Relaxed point defects in P2SeS3Br2Zn8 (P-4)

Each is one defect in a periodic cell, named by the atoms that it adds and removes. Nearby atoms may have rearranged, and its site needn't be the most stable one. Unless it was free, the lattice is the bulk crystal's, which may come from another functional.

One P vacancy (Br8P7S12Se4Zn32, charge -2, atomic moments summing to 0.5 μB), relaxed in r2SCAN:
63
Lattice="-11.202 0 0 0 -11.202 0 -5.601 -5.601 11.0654" pbc="T T T"
Se -8.392 -8.407 0.026
P -11.167 -5.596 0.011
P -5.621 -5.577 0.011
P -11.189 -0.03 0.013
Se -8.354 -2.807 0.075
Zn -4.148 -10.007 1.246
Zn -1.48 -6.788 1.23
Zn -4.091 -4.425 1.244
Zn -9.704 -10.073 1.312
Zn -7.078 -6.762 1.333
Zn -1.511 -1.17 1.267
Zn -9.649 -4.521 1.35
Zn -7.146 -1.05 1.354
Br -11.314 -8.451 2.679
Br -5.529 -8.351 2.718
S -2.864 -11.222 2.778
S -2.764 -5.577 2.774
Br -11.168 -2.802 2.782
Br -5.628 -2.798 2.79
S -8.344 -11.014 2.933
S -8.453 -5.768 2.944
Zn -12.84 -9.927 4.293
Zn -4.009 -6.881 4.272
Zn -12.781 -4.274 4.327
Zn -4.069 -12.491 4.352
Zn -9.555 -12.38 4.376
Zn -7.242 -4.359 4.359
Zn -9.69 -7.158 4.682
Zn -7.467 -9.711 5.114
P -8.41 -13.989 5.546
P -2.811 -13.987 5.531
S -11.252 -11.183 5.472
P -2.811 -8.388 5.524
S -5.576 -5.583 5.483
S -5.581 -11.257 5.614
S -11.262 -5.508 5.578
Zn -9.841 -9.206 6.005
Zn -6.69 -7.644 6.116
Zn -12.496 -12.744 6.716
Zn -4.315 -9.634 6.749
Zn -12.465 -7.179 6.727
Zn -4.296 -4.045 6.735
Zn -6.885 -12.804 6.788
Zn -9.925 -3.991 6.777
S -11.095 -8.414 8.157
Br -8.423 -5.625 8.217
S -5.581 -14.055 8.286
S -11.224 -13.948 8.278
Br -13.969 -11.188 8.3
Br -8.356 -11.24 8.318
S -5.611 -8.405 8.258
Br -14.017 -5.617 8.295
Zn -10.044 -7.067 9.724
Zn -6.79 -15.391 9.768
Zn -12.356 -15.289 9.809
Zn -15.636 -12.726 9.823
Zn -10.01 -12.637 9.792
Zn -6.747 -9.74 9.772
Zn -12.263 -9.617 9.77
Zn -15.663 -7.192 9.849
Se -8.4 -14.018 11.023
Se -8.399 -8.393 11.031
P -11.222 -5.617 11.056

One P vacancy (Br8P7S12Se4Zn32, charge -4, atomic moments summing to 0.4 μB), loosely relaxed in r2SCAN:
63
Lattice="-11.202 0 0 0 -11.202 0 -5.601 -5.601 11.0654" pbc="T T T"
Se -8.405 -8.401 0.04
Se -2.796 -8.41 0.005
P -5.598 -5.565 0.022
Se -8.377 -2.802 0.01
P -11.207 -11.227 0.054
Zn -4.185 -10.003 1.244
Zn -1.413 -6.807 1.239
Zn -9.728 -10.064 1.338
Zn -7.074 -6.734 1.306
Zn -9.632 -4.511 1.289
Zn -4.109 -4.383 1.276
Zn -1.503 -1.214 1.289
Zn -7.162 -1.087 1.293
S -2.905 -11.261 2.747
Br -11.291 -8.465 2.731
Br -5.502 -8.327 2.703
S -2.696 -5.537 2.73
S -8.33 -11.066 2.849
S -8.458 -5.74 2.835
Br -11.17 -2.831 2.755
Br -5.618 -2.776 2.756
Zn -3.905 -6.834 4.229
Zn -4.057 -12.553 4.346
Zn -12.915 -9.951 4.252
Zn -12.723 -4.28 4.339
Zn -9.439 -12.243 4.489
Zn -7.365 -4.532 4.457
Zn -7.542 -9.808 5.313
Zn -9.232 -7.032 5.259
S -11.354 -11.257 5.421
S -5.466 -5.528 5.405
P -2.835 -8.402 5.506
P -13.99 -2.818 5.545
P -8.411 -14.006 5.558
S -5.578 -11.346 5.594
S -11.213 -5.507 5.594
Zn -9.892 -9.362 5.933
Zn -6.86 -7.472 5.891
Zn -4.827 -9.247 6.373
Zn -12.134 -7.484 6.444
Zn -6.85 -12.868 6.793
Zn -12.542 -12.746 6.769
Zn -4.261 -4.064 6.768
Zn -9.966 -3.949 6.793
S -11.058 -8.493 8.235
S -5.563 -14.079 8.313
S -11.237 -13.929 8.316
Br -13.964 -11.192 8.293
S -5.736 -8.278 8.292
Br -14.034 -5.613 8.305
Br -8.312 -11.314 8.378
Br -8.482 -5.499 8.358
Zn -6.791 -15.374 9.825
Zn -12.424 -15.3 9.784
Zn -15.577 -12.691 9.772
Zn -10.001 -12.639 9.83
Zn -12.306 -9.664 9.767
Zn -6.715 -9.705 9.779
Zn -15.681 -7.137 9.827
Zn -10.075 -7.09 9.766
P -16.751 -11.206 11.038
Se -8.402 -8.4 11.036
P -11.249 -5.597 11.035

One Zn vacancy (Br8P8S12Se4Zn31, charge -2), relaxed in r2SCAN:
63
Lattice="-11.202 0 0 0 -11.202 0 -5.601 -5.601 11.0654" pbc="T T T"
Se -8.442 -8.475 0.074
P -11.024 -11.09 0.183
Zn -7.157 -6.792 1.137
Zn -1.471 -1.062 1.135
Zn -4.12 -10.038 1.25
Zn -1.46 -6.802 1.309
Zn -9.708 -4.436 1.253
Zn -4.114 -4.428 1.287
Zn -7.222 -1.032 1.26
S -2.805 -11.199 2.787
S -8.463 -11.144 2.794
Br -11.241 -8.357 2.801
Br -5.581 -8.395 2.779
S -8.395 -5.618 2.78
S -2.806 -5.598 2.809
Br -11.191 -2.842 2.791
Br -5.597 -2.801 2.782
Zn -9.526 -12.469 4.287
Zn -4.008 -12.488 4.316
Zn -7.23 -9.999 4.305
Zn -12.75 -9.882 4.278
Zn -9.659 -6.943 4.27
Zn -4.039 -6.906 4.316
Zn -12.756 -4.302 4.312
Zn -7.188 -4.332 4.31
S -11.189 -11.209 5.509
S -5.589 -11.22 5.544
P -8.393 -8.411 5.504
P -2.805 -8.411 5.519
S -11.195 -5.607 5.526
S -5.596 -5.599 5.537
P -13.988 -2.797 5.526
P -8.395 -2.823 5.534
Zn -12.472 -12.766 6.725
Zn -6.856 -12.833 6.737
Zn -9.926 -9.611 6.705
Zn -4.312 -9.624 6.734
Zn -12.514 -7.164 6.727
Zn -6.901 -7.187 6.72
Zn -9.911 -4.034 6.74
Zn -4.29 -4.012 6.757
S -11.209 -8.395 8.247
Br -13.986 -5.596 8.241
S -11.191 -13.99 8.256
S -5.589 -14.021 8.286
Br -13.993 -11.191 8.265
Br -8.394 -11.202 8.254
S -5.612 -8.4 8.256
Br -8.421 -5.621 8.259
Zn -10.026 -12.7 9.814
Zn -12.369 -9.685 9.814
Zn -6.759 -9.707 9.813
Zn -10.054 -7.09 9.802
Zn -6.659 -15.396 9.901
Zn -12.396 -15.22 9.855
Zn -15.585 -12.77 9.887
Zn -15.787 -7.051 9.882
P -11.227 -16.794 11.049
Se -14.017 -8.387 11.047
Se -8.384 -14.011 11.052
P -11.192 -11.187 11.059
P -5.603 -11.219 11.058
Se -8.41 -8.4 11.062

One Zn vacancy (Br8P8S12Se4Zn31, charge -1, atomic moments summing to 0.5 μB), relaxed in r2SCAN:
63
Lattice="-11.202 0 0 0 -11.202 0 -5.601 -5.601 11.0654" pbc="T T T"
Se -2.793 -8.386 0.015
P -5.617 -5.612 0.006
Se -8.369 -2.794 0.02
Se -2.792 -2.789 0.015
Se -8.504 -8.525 0.067
Zn -7.187 -6.841 1.156
Zn -9.701 -4.451 1.248
Zn -4.11 -10.038 1.277
Zn -1.447 -6.783 1.328
Zn -4.138 -4.432 1.285
Zn -1.475 -1.183 1.347
Zn -7.179 -1.02 1.293
S -2.789 -11.187 2.825
S -8.503 -11.137 2.76
Br -11.233 -8.384 2.773
Br -5.587 -8.397 2.78
S -8.399 -5.622 2.781
S -2.814 -5.591 2.807
Br -11.196 -2.812 2.795
Br -5.592 -2.796 2.787
Zn -4.021 -12.49 4.339
Zn -9.509 -12.44 4.314
Zn -7.259 -9.982 4.28
Zn -12.719 -9.863 4.307
Zn -9.662 -6.945 4.269
Zn -4.03 -6.907 4.321
Zn -12.783 -4.319 4.337
Zn -7.189 -4.332 4.307
P -13.988 -13.995 5.538
S -11.18 -11.203 5.53
S -5.608 -11.202 5.519
P -8.391 -8.402 5.51
P -2.801 -8.408 5.532
S -11.195 -5.605 5.526
S -5.597 -5.601 5.528
P -8.396 -2.821 5.532
Zn -12.466 -12.767 6.732
Zn -6.869 -12.8 6.714
Zn -9.909 -9.609 6.72
Zn -4.32 -9.63 6.721
Zn -12.49 -7.176 6.725
Zn -6.89 -7.182 6.72
Zn -9.917 -4.024 6.735
Zn -4.304 -4.019 6.731
S -11.192 -13.996 8.264
S -5.571 -13.978 8.258
Br -13.985 -11.177 8.267
Br -8.387 -11.198 8.273
S -11.187 -8.384 8.259
S -5.594 -8.393 8.259
Br -13.997 -5.603 8.262
Br -8.391 -5.599 8.284
Zn -6.751 -15.236 9.8
Zn -10.028 -12.686 9.802
Zn -12.346 -9.692 9.801
Zn -6.75 -9.698 9.814
Zn -15.557 -7.119 9.778
Zn -10.043 -7.081 9.825
Zn -12.387 -15.206 9.881
Zn -15.56 -12.732 9.863
P -5.692 -5.692 10.957
P -11.211 -16.779 11.063
P -5.599 -11.215 11.054

One interstitial Br atom (Br9P8S12Se4Zn32, charge +1), loosely relaxed in r2SCAN:
65
Lattice="-11.202 0 0 0 -11.202 0 -5.601 -5.601 11.0654" pbc="T T T"
Se -2.745 -8.37 0.01
P -5.537 -0.016 0.016
Zn -9.567 -10.073 1.122
Zn -1.457 -1.268 1.145
Zn -4.074 -9.975 1.237
Zn -7.068 -6.741 1.229
Zn -1.461 -6.676 1.206
Zn -9.67 -4.418 1.216
Zn -4.068 -4.439 1.223
Zn -7.067 -1.167 1.237
Br -10.687 -8.138 2.288
S -2.909 -11.441 2.689
Br -5.591 -2.832 2.737
S -8.369 -11.208 2.765
Br -5.518 -8.368 2.814
S -2.807 -5.588 2.802
S -8.335 -5.529 2.753
Br -11.187 -2.803 2.776
Zn -12.579 -10.874 4.158
Zn -9.566 -6.855 4.235
Zn -4.11 -12.641 4.325
Zn -9.53 -12.55 4.263
Zn -7.167 -9.906 4.286
Br -12.803 -8.471 4.257
Zn -12.771 -4.334 4.338
Zn -7.182 -4.242 4.263
Zn -4.214 -6.649 4.354
P -8.354 -13.994 5.528
S -5.599 -11.234 5.479
P -8.398 -8.387 5.463
S -11.178 -5.611 5.513
S -5.716 -5.469 5.592
P -13.992 -2.834 5.551
S -11.072 -11.386 5.666
P -3.107 -8.002 5.882
Zn -4.364 -9.745 6.731
Zn -9.918 -9.542 6.695
Zn -6.939 -7.15 6.71
Zn -9.859 -4.044 6.682
Zn -12.484 -12.913 6.834
Zn -6.885 -12.769 6.76
Zn -4.343 -3.969 6.778
Zn -12.514 -6.942 6.952
Br -13.971 -11.185 8.205
Br -8.386 -11.172 8.22
S -11.208 -8.364 8.23
S -5.576 -8.353 8.179
S -11.088 -14.044 8.258
S -5.595 -13.953 8.294
Br -8.382 -5.6 8.272
Br -14.007 -5.455 8.387
Zn -6.725 -9.686 9.679
Zn -12.226 -15.296 9.811
Zn -6.739 -15.297 9.806
Zn -15.594 -12.681 9.828
Zn -9.976 -12.682 9.781
Zn -12.326 -9.691 9.783
Zn -15.637 -7.113 9.783
Zn -9.998 -7.086 9.776
Se -13.871 -13.989 10.963
P -11.165 -11.198 11.026
P -5.577 -11.122 10.988
Se -8.374 -8.45 10.964
Se -13.966 -8.383 11.017
P -16.777 -5.609 11.042

One interstitial Br atom (Br9P8S12Se4Zn32, charge -1), loosely relaxed in r2SCAN:
65
Lattice="-11.202 0 0 0 -11.202 0 -5.601 -5.601 11.0654" pbc="T T T"
Se -8.425 -8.4 0.076
Se -2.73 -8.375 0.067
Zn -6.829 -1.35 1.123
Zn -9.417 -10.358 1.172
Zn -1.613 -6.468 1.189
Zn -9.7 -4.445 1.247
Zn -4.149 -4.352 1.209
Zn -4.041 -10.047 1.303
Zn -7.079 -6.734 1.291
Zn -1.44 -1.147 1.295
S -7.979 -11.441 2.697
Br -5.561 -8.38 2.771
Br -11.346 -7.482 2.789
S -8.341 -5.515 2.81
S -2.912 -5.434 2.811
Br -5.533 -2.859 2.818
Br -11.211 -2.85 2.801
S -2.853 -11.29 2.858
Br -10.77 -10.384 3.252
Zn -7.161 -9.965 4.256
Zn -3.995 -6.873 4.282
Zn -9.614 -6.794 4.339
Zn -4.034 -12.544 4.402
Zn -9.724 -12.386 4.376
Zn -12.769 -4.306 4.377
Zn -7.186 -4.228 4.351
Zn -12.824 -10.133 4.568
P -8.459 -8.462 5.439
P -8.432 -13.915 5.544
P -13.96 -8.382 5.5
S -5.623 -5.609 5.497
S -5.583 -11.202 5.558
S -11.17 -5.515 5.637
P -14.025 -2.847 5.622
S -11.351 -11.361 6.054
Zn -6.934 -7.217 6.604
Zn -4.284 -9.602 6.687
Zn -12.447 -7.163 6.719
Zn -6.893 -12.751 6.77
Zn -9.944 -9.648 6.751
Zn -4.366 -4.072 6.759
Zn -9.903 -3.943 6.796
Zn -12.639 -12.935 7.048
S -5.614 -8.374 8.133
Br -8.317 -5.578 8.204
S -5.616 -14.008 8.286
Br -8.38 -11.189 8.31
S -11.165 -8.353 8.265
Br -13.985 -5.605 8.285
S -11.188 -14.088 8.415
Br -14.103 -11.191 8.359
Zn -12.327 -9.719 9.748
Zn -6.754 -9.612 9.697
Zn -15.618 -7.157 9.687
Zn -9.909 -7.038 9.697
Zn -12.386 -15.341 9.933
Zn -6.704 -15.303 9.877
Zn -15.693 -12.707 9.861
Zn -9.995 -12.735 9.86
P -11.192 -11.205 11.039
P -5.624 -11.079 10.969
Se -13.968 -8.434 10.996
Se -8.368 -8.364 11.033
P -16.726 -5.687 10.996
P -11.056 -5.611 11.016

One interstitial S atom (Br8P8S13Se4Zn32, charge -2), relaxed in r2SCAN:
65
Lattice="-11.202 0 0 0 -11.202 0 -5.601 -5.601 11.0654" pbc="T T T"
Se -8.388 -8.395 0.008
Se -8.334 -2.715 0.041
Se -2.882 -8.436 0.054
Zn -9.794 -10.02 1.23
Zn -1.524 -6.754 1.205
Zn -7.151 -6.599 1.217
Zn -4.135 -4.496 1.222
Zn -9.705 -4.389 1.161
Zn -1.31 -1.291 1.156
Zn -4.071 -10.298 1.328
Zn -6.915 -0.905 1.473
S -2.409 -11.311 2.704
Br -5.661 -7.817 2.718
Br -5.652 -3.115 2.719
S -8.679 -11.212 2.804
Br -11.216 -8.331 2.754
S -2.767 -5.571 2.774
S -8.507 -5.545 2.779
Br -11.182 -2.898 2.774
S -5.481 -10.954 3.075
Zn -12.761 -9.928 4.281
Zn -9.619 -6.917 4.291
Zn -4.052 -6.843 4.292
Zn -7.197 -4.333 4.303
Zn -12.851 -4.23 4.303
Zn -9.681 -12.533 4.355
Zn -4.174 -12.284 4.363
Zn -7.089 -10.072 4.412
P -2.911 -13.897 5.469
P -8.349 -8.44 5.463
P -2.864 -8.44 5.46
S -11.253 -5.602 5.462
P -8.418 -2.826 5.546
S -11.218 -11.209 5.557
S -5.61 -5.571 5.57
S -5.702 -11.249 6.139
Zn -12.531 -7.2 6.619
Zn -12.569 -12.751 6.714
Zn -9.867 -9.648 6.675
Zn -6.872 -7.2 6.7
Zn -9.978 -4.045 6.679
Zn -4.356 -3.959 6.719
Zn -4.3 -9.598 6.834
Zn -7.016 -12.89 6.954
S -11.223 -8.421 8.119
S -11.252 -13.997 8.189
Br -13.978 -5.574 8.165
Br -8.416 -5.61 8.199
Br -13.973 -11.192 8.327
S -5.583 -8.316 8.297
S -5.628 -14.099 8.354
Br -8.519 -11.211 8.356
Zn -10.032 -7.162 9.651
Zn -12.373 -15.294 9.759
Zn -10.109 -12.756 9.804
Zn -15.643 -12.736 9.804
Zn -6.756 -9.682 9.766
Zn -12.372 -9.6 9.764
Zn -15.511 -7.062 9.77
Zn -6.872 -15.342 9.854
P -11.239 -11.157 10.944
P -11.162 -5.642 10.854
P -5.609 -11.201 11.008
Se -8.414 -8.422 11.015
P -5.565 -5.611 10.95

One interstitial S atom (Br8P8S13Se4Zn32, charge -1, atomic moments summing to 0.7 μB), relaxed in r2SCAN:
65
Lattice="-11.202 0 0 0 -11.202 0 -5.601 -5.601 11.0654" pbc="T T T"
Se -8.416 -8.373 0.032
Se -2.861 -8.433 0.024
Se -8.369 -2.753 0.007
Se -2.801 -2.825 0.005
Zn -9.842 -9.995 1.218
Zn -1.512 -6.77 1.235
Zn -7.125 -6.626 1.242
Zn -4.12 -4.532 1.237
Zn -9.724 -4.411 1.207
Zn -1.328 -1.254 1.187
Zn -4.04 -10.181 1.365
Zn -7.106 -1.071 1.405
Br -5.616 -7.908 2.734
Br -5.657 -3.183 2.719
S -8.754 -11.23 2.787
S -2.418 -11.231 2.751
Br -11.217 -8.335 2.766
S -8.493 -5.566 2.79
S -2.759 -5.591 2.79
Br -11.199 -2.874 2.775
S -5.573 -11.121 2.936
Zn -4.052 -12.349 4.224
Zn -7.191 -10.045 4.256
Zn -12.714 -9.882 4.35
Zn -9.631 -6.91 4.307
Zn -4.04 -6.835 4.316
Zn -12.82 -4.266 4.315
Zn -7.208 -4.348 4.324
Zn -9.729 -12.529 4.39
P -2.884 -13.927 5.455
P -8.363 -8.446 5.452
P -2.82 -8.389 5.5
S -11.222 -5.588 5.488
P -8.418 -2.812 5.536
S -11.221 -11.194 5.618
S -5.612 -5.577 5.581
S -5.636 -11.21 5.87
Zn -12.568 -12.776 6.725
Zn -9.875 -9.607 6.72
Zn -12.504 -7.155 6.682
Zn -6.868 -7.219 6.681
Zn -9.942 -4.037 6.711
Zn -4.349 -3.958 6.709
Zn -6.96 -12.827 6.834
Zn -4.288 -9.583 6.785
S -11.255 -14.025 8.217
S -11.192 -8.357 8.202
Br -13.968 -5.556 8.222
Br -8.438 -5.627 8.228
S -5.623 -14.031 8.3
Br -13.991 -11.184 8.304
Br -8.447 -11.198 8.312
S -5.594 -8.356 8.275
Zn -15.55 -7.061 9.746
Zn -12.397 -15.253 9.829
Zn -6.857 -15.319 9.78
Zn -10.086 -12.751 9.772
Zn -15.643 -12.707 9.791
Zn -6.759 -9.686 9.783
Zn -12.343 -9.624 9.771
Zn -9.999 -7.135 9.778
P -5.598 -5.598 10.929
P -11.219 -11.188 10.951
P -5.616 -11.204 11.028
P -11.205 -5.615 10.983

One interstitial Se atom (Br8P8S12Se5Zn32, charge -2), loosely relaxed in r2SCAN:
65
Lattice="-11.202 0 0 0 -11.202 0 -5.601 -5.601 11.0654" pbc="T T T"
Se -8.459 -8.441 0.106
Se -2.736 -8.368 0.054
Zn -6.775 -1.343 1.064
Zn -7.101 -6.741 1.238
Zn -1.619 -6.461 1.185
Zn -9.712 -4.432 1.232
Zn -4.151 -4.356 1.184
Zn -4.038 -10.051 1.304
Zn -1.43 -1.133 1.337
Zn -9.537 -10.342 1.386
S -7.87 -11.455 2.636
Br -5.555 -8.363 2.749
Br -11.313 -7.547 2.687
S -8.339 -5.509 2.785
S -2.919 -5.447 2.801
Br -11.235 -2.896 2.785
Br -5.507 -2.881 2.82
S -2.848 -11.271 2.863
Se -10.585 -10.351 3.508
Zn -7.198 -9.986 4.232
Zn -3.999 -6.884 4.279
Zn -9.607 -6.841 4.287
Zn -7.208 -4.201 4.333
Zn -4.021 -12.506 4.42
Zn -12.77 -4.305 4.355
Zn -9.782 -12.319 4.464
Zn -12.696 -10.093 4.505
P -8.473 -13.898 5.53
P -13.962 -8.41 5.465
P -8.408 -8.436 5.453
S -5.624 -5.588 5.476
S -5.595 -11.202 5.574
S -11.165 -5.54 5.592
P -14.034 -2.857 5.613
S -11.471 -11.333 6.246
Zn -6.902 -7.187 6.614
Zn -9.969 -9.638 6.657
Zn -4.275 -9.605 6.689
Zn -12.467 -7.176 6.679
Zn -6.92 -12.754 6.77
Zn -4.371 -4.076 6.753
Zn -9.911 -3.965 6.783
Zn -12.678 -12.996 7.095
S -5.588 -8.349 8.143
S -11.163 -8.329 8.233
Br -8.291 -5.57 8.197
S -5.619 -14.01 8.279
Br -8.374 -11.192 8.303
Br -13.996 -5.611 8.283
S -11.195 -14.141 8.425
Br -14.178 -11.2 8.405
Zn -12.33 -9.711 9.698
Zn -6.754 -9.603 9.672
Zn -15.619 -7.135 9.732
Zn -9.884 -7.047 9.657
Zn -10.008 -12.745 9.833
Zn -6.692 -15.301 9.887
Zn -15.706 -12.724 9.892
Zn -12.418 -15.359 9.964
P -11.2 -11.2 11.004
P -5.642 -11.071 10.959
Se -13.951 -8.43 10.988
Se -8.357 -8.357 11.027
P -16.729 -5.665 11.044
P -11.006 -5.608 10.966

One interstitial Se atom (Br8P8S12Se5Zn32, charge -1, atomic moments summing to 0.7 μB), loosely relaxed in r2SCAN:
65
Lattice="-11.202 0 0 0 -11.202 0 -5.601 -5.601 11.0654" pbc="T T T"
Se -2.776 -8.355 0.019
P -11.176 -11.203 0.069
Se -8.452 -8.445 0.09
Zn -6.805 -1.338 1.056
Zn -7.096 -6.748 1.215
Zn -1.555 -6.571 1.213
Zn -9.708 -4.472 1.229
Zn -4.125 -4.387 1.178
Zn -4.1 -9.985 1.286
Zn -1.482 -1.144 1.352
Zn -9.641 -10.207 1.473
S -7.894 -11.331 2.62
Br -11.258 -7.849 2.65
Br -11.218 -2.957 2.727
S -2.923 -11.245 2.826
Br -5.576 -8.342 2.768
S -8.35 -5.56 2.781
S -2.883 -5.505 2.776
Br -5.548 -2.874 2.794
Se -10.681 -10.743 3.788
Zn -9.31 -12.605 4.054
Zn -7.133 -9.944 4.308
Zn -9.628 -6.881 4.263
Zn -4.031 -6.842 4.29
Zn -12.779 -4.328 4.315
Zn -7.177 -4.308 4.343
Zn -4.045 -12.517 4.396
Zn -12.89 -9.998 4.417
P -8.395 -8.414 5.473
P -2.818 -8.34 5.5
S -11.187 -5.58 5.535
S -5.601 -5.588 5.511
P -8.388 -13.997 5.555
S -5.576 -11.192 5.594
P -2.812 -2.849 5.556
S -11.63 -10.98 6.318
Zn -12.461 -7.18 6.71
Zn -6.89 -7.176 6.661
Zn -9.947 -4.001 6.723
Zn -6.875 -12.767 6.766
Zn -9.876 -9.561 6.794
Zn -4.275 -9.583 6.761
Zn -4.333 -4.05 6.755
Zn -12.575 -12.933 6.899
S -5.58 -8.306 8.22
Br -8.305 -5.55 8.214
S -11.197 -14.086 8.332
S -5.605 -14.024 8.28
Br -8.369 -11.19 8.282
S -11.155 -8.266 8.299
Br -14.009 -5.593 8.289
Br -14.168 -11.208 8.393
Zn -12.343 -9.691 9.707
Zn -6.726 -9.601 9.737
Zn -9.881 -6.988 9.718
Zn -10.024 -12.713 9.792
Zn -15.626 -7.065 9.826
Zn -12.428 -15.321 9.876
Zn -6.721 -15.284 9.887
Zn -15.676 -12.732 9.858
P -11.207 -11.189 10.995
P -5.628 -11.128 10.973
Se -13.973 -8.427 11.018
Se -8.365 -8.355 11.039
P -11.066 -5.553 10.973

One interstitial P atom (Br8P9S12Se4Zn32, charge +1), relaxed in r2SCAN:
65
Lattice="-11.202 0 0 0 -11.202 0 -5.601 -5.601 11.0654" pbc="T T T"
P -5.595 -11.202 0.046
P -11.217 -11.143 0.061
Se -2.754 -8.338 0.114
P -5.584 -5.558 0.08
Se -8.409 -2.752 0.061
P -11.128 -5.662 0.169
Se -8.395 -8.399 0.31
Zn -4.075 -10.035 1.285
Zn -4.102 -4.361 1.331
Zn -7.055 -1.172 1.342
Zn -1.531 -1.138 1.259
Zn -7.035 -6.653 1.422
Zn -9.638 -4.368 1.356
Zn -9.715 -10.195 1.459
Zn -1.541 -6.707 1.463
Br -5.614 -8.436 2.795
Br -11.323 -2.837 2.807
S -8.341 -11.264 2.918
S -2.828 -11.233 2.852
Br -11.231 -8.399 2.866
S -8.454 -5.602 2.89
S -2.814 -5.454 2.937
Br -5.593 -2.783 2.889
Zn -9.734 -12.538 4.278
Zn -4.026 -6.934 4.26
Zn -4.066 -12.462 4.395
Zn -12.826 -9.917 4.363
Zn -7.209 -9.883 4.402
Zn -9.7 -6.891 4.41
Zn -7.249 -4.328 4.417
Zn -12.825 -4.266 4.565
S -5.685 -5.775 5.419
S -11.206 -11.195 5.512
P -2.818 -8.367 5.528
P -8.573 -2.827 5.496
S -5.627 -11.174 5.604
P -8.453 -8.399 5.587
S -11.244 -5.581 5.645
P -14.107 -13.902 5.797
Zn -7.064 -12.745 6.592
Zn -4.409 -4.315 6.596
Zn -4.354 -9.518 6.74
Zn -12.361 -12.719 6.81
Zn -9.955 -9.625 6.779
Zn -12.515 -7.199 6.785
Zn -6.982 -7.2 6.849
Zn -9.898 -4.068 6.883
S -6.014 -14.396 7.833
Zn -15.24 -13.14 8.019
Br -13.819 -10.942 8.168
Br -8.38 -11.217 8.332
S -11.208 -8.383 8.309
S -5.607 -8.394 8.338
Br -14.045 -5.565 8.327
Br -8.451 -5.641 8.329
S -11.204 -13.977 8.373
Zn -6.71 -9.794 9.831
Zn -9.996 -7.049 9.779
Zn -12.379 -15.285 9.884
Zn -10.005 -12.672 9.909
Zn -12.317 -9.619 9.92
Zn -15.672 -7.048 9.872
Zn -6.285 -14.787 10.155
P -15.833 -13.039 10.308
Se -8.359 -8.43 11.062

One interstitial P atom (Br8P9S12Se4Zn32, charge +3), loosely relaxed in r2SCAN:
65
Lattice="-11.202 0 0 0 -11.202 0 -5.601 -5.601 11.0654" pbc="T T T"
P -5.581 -11.201 0.01
P -5.598 -5.576 0.041
Se -8.405 -2.764 0.022
Se -2.785 -2.781 0.007
P -0.106 -11.094 0.086
Se -2.668 -8.497 0.117
P -0.412 -8.967 0.372
Zn -9.279 -10.208 1.169
Zn -7.06 -6.784 1.309
Zn -1.587 -6.356 1.293
Zn -9.709 -4.408 1.287
Zn -4.154 -4.342 1.301
Zn -6.996 -1.228 1.303
Zn -4.152 -10.128 1.395
Zn -1.571 -1.228 1.389
S -8.331 -11.312 2.849
Br -11.226 -8.498 2.782
Br -5.586 -8.412 2.776
S -8.388 -5.584 2.779
Br -11.214 -2.763 2.764
Br -5.57 -2.776 2.816
S -2.81 -11.225 2.882
S -2.897 -5.511 2.873
Zn -7.151 -9.918 4.323
Zn -4.043 -6.923 4.349
Zn -7.164 -4.305 4.296
Zn -9.669 -12.516 4.365
Zn -4.036 -12.49 4.424
Zn -12.825 -9.98 4.449
Zn -9.525 -6.766 4.403
Zn -12.788 -4.273 4.364
P -8.421 -8.426 5.489
S -11.206 -5.584 5.512
S -5.616 -5.614 5.503
P -8.387 -2.81 5.503
P -13.983 -13.982 5.585
S -11.195 -11.213 5.566
S -5.59 -11.158 5.575
P -13.994 -8.383 5.557
Zn -6.853 -7.234 6.639
Zn -6.909 -12.74 6.67
Zn -9.931 -9.606 6.729
Zn -12.446 -7.191 6.721
Zn -9.951 -3.968 6.66
Zn -4.32 -4.049 6.664
Zn -12.504 -12.738 6.79
Zn -4.282 -9.592 6.791
S -5.618 -14.013 8.184
Br -8.489 -5.707 8.181
S -11.147 -13.978 8.262
Br -14.036 -11.203 8.319
Br -8.367 -11.171 8.272
S -11.211 -8.418 8.269
S -5.587 -8.29 8.29
Br -13.99 -5.552 8.282
Zn -6.917 -15.519 9.272
Zn -10.106 -12.462 9.613
Zn -15.437 -7.046 9.678
Zn -12.271 -15.293 9.783
Zn -15.713 -12.778 9.844
Zn -12.406 -9.734 9.771
Zn -6.742 -9.629 9.785
Zn -10.09 -7.159 9.844
Se -13.93 -13.999 11.017
P -5.581 -11.143 11.026
